Relaxed structures: Fm-3m BaSe(100) on Pa-3 MgSe2(100)

2 cells of BaSe(100) on 1 of MgSe2(100), with [010] along [010]; the film is strained by −2.5% and −2.5% in the plane and +1.0% along its normal. The learned potential PET-MAD placed the film on the substrate, for up to three pairs of terminations. DFT then relaxed up to 6 Å on each side of the interface, with the rest of the substrate held and the rest of the film rigid, and the same atoms of each slab alone.

The interface (12 Ba, 12 Mg and 36 Se atoms), relaxed in r2SCAN+rVV10:
60
Lattice="6.4411 0 0 0 6.4411 0 0 0 50.4" pbc="T T F"
Se 5.731 0.814 6.701
Se 3.928 4.031 6.696
Mg 3.337 0.027 7.627
Mg 6.322 3.251 7.627
Se 2.534 2.607 8.018
Se 0.686 5.831 8.021
Se 5.732 2.509 10.051
Se 3.929 5.727 10.053
Mg 3.185 3.2 10.644
Mg 0.034 6.424 10.647
Se 2.534 0.686 11.372
Se 0.686 3.907 11.372
Se 5.755 0.686 13.22
Se 3.907 3.907 13.22
Mg 3.22 0 13.906
Mg 0 3.22 13.906
Se 2.534 2.534 14.592
Se 0.686 5.755 14.592
Se 5.755 2.534 16.441
Se 3.907 5.755 16.441
Mg 0 0 17.127
Mg 3.22 3.22 17.127
Se 2.534 0.686 17.813
Se 0.686 3.907 17.813
Se 3.912 3.913 19.64
Se 5.764 0.682 19.668
Mg 6.44 3.227 20.349
Mg 3.217 6.421 20.349
Se 2.551 2.529 21.004
Se 0.657 5.769 21.097
Se 5.756 2.547 22.951
Se 3.967 5.791 22.956
Mg 3.221 3.267 23.469
Mg 6.437 0.053 23.775
Se 2.513 0.815 24.131
Se 0.777 3.986 24.148
Se 6.304 0.19 26.829
Se 3.135 3.402 27.129
Ba 6.32 3.38 27.134
Ba 3.121 0.153 27.165
Ba 6.333 0.182 30.388
Ba 3.12 3.401 30.416
Se 6.345 3.405 30.436
Se 3.11 0.184 30.453
Ba 3.119 0.184 33.747
Se 6.339 0.184 33.747
Se 3.119 3.404 33.747
Ba 6.339 3.404 33.747
Se 3.119 0.184 37.085
Ba 6.339 0.184 37.085
Ba 3.119 3.404 37.085
Se 6.339 3.404 37.085
Ba 3.121 0.187 40.427
Se 6.343 0.188 40.425
Se 3.123 3.409 40.425
Ba 6.342 3.408 40.427
Se 3.124 0.188 43.711
Ba 6.343 0.187 43.694
Ba 3.122 3.407 43.694
Se 6.345 3.408 43.711

The strained slab of Fm-3m BaSe(100) alone (12 Ba and 12 Se atoms), relaxed in r2SCAN+rVV10:
24
Lattice="6.4411 0 0 0 6.4411 0 0 0 30.24" pbc="T T F"
Ba 3.128 0.183 6.843
Se 6.351 0.184 6.826
Se 3.13 3.404 6.826
Ba 6.349 3.403 6.843
Se 3.127 0.183 10.111
Ba 6.346 0.182 10.108
Ba 3.126 3.403 10.108
Se 6.347 3.403 10.111
Ba 3.125 0.18 13.45
Se 6.345 0.18 13.45
Se 3.125 3.4 13.45
Ba 6.345 3.4 13.45
Se 3.125 0.18 16.788
Ba 6.345 0.18 16.788
Ba 3.125 3.4 16.788
Se 6.345 3.4 16.788
Ba 3.127 0.183 20.13
Se 6.349 0.184 20.128
Se 3.129 3.405 20.128
Ba 6.348 3.404 20.13
Se 3.13 0.184 23.414
Ba 6.349 0.183 23.397
Ba 3.128 3.403 23.397
Se 6.351 3.404 23.414
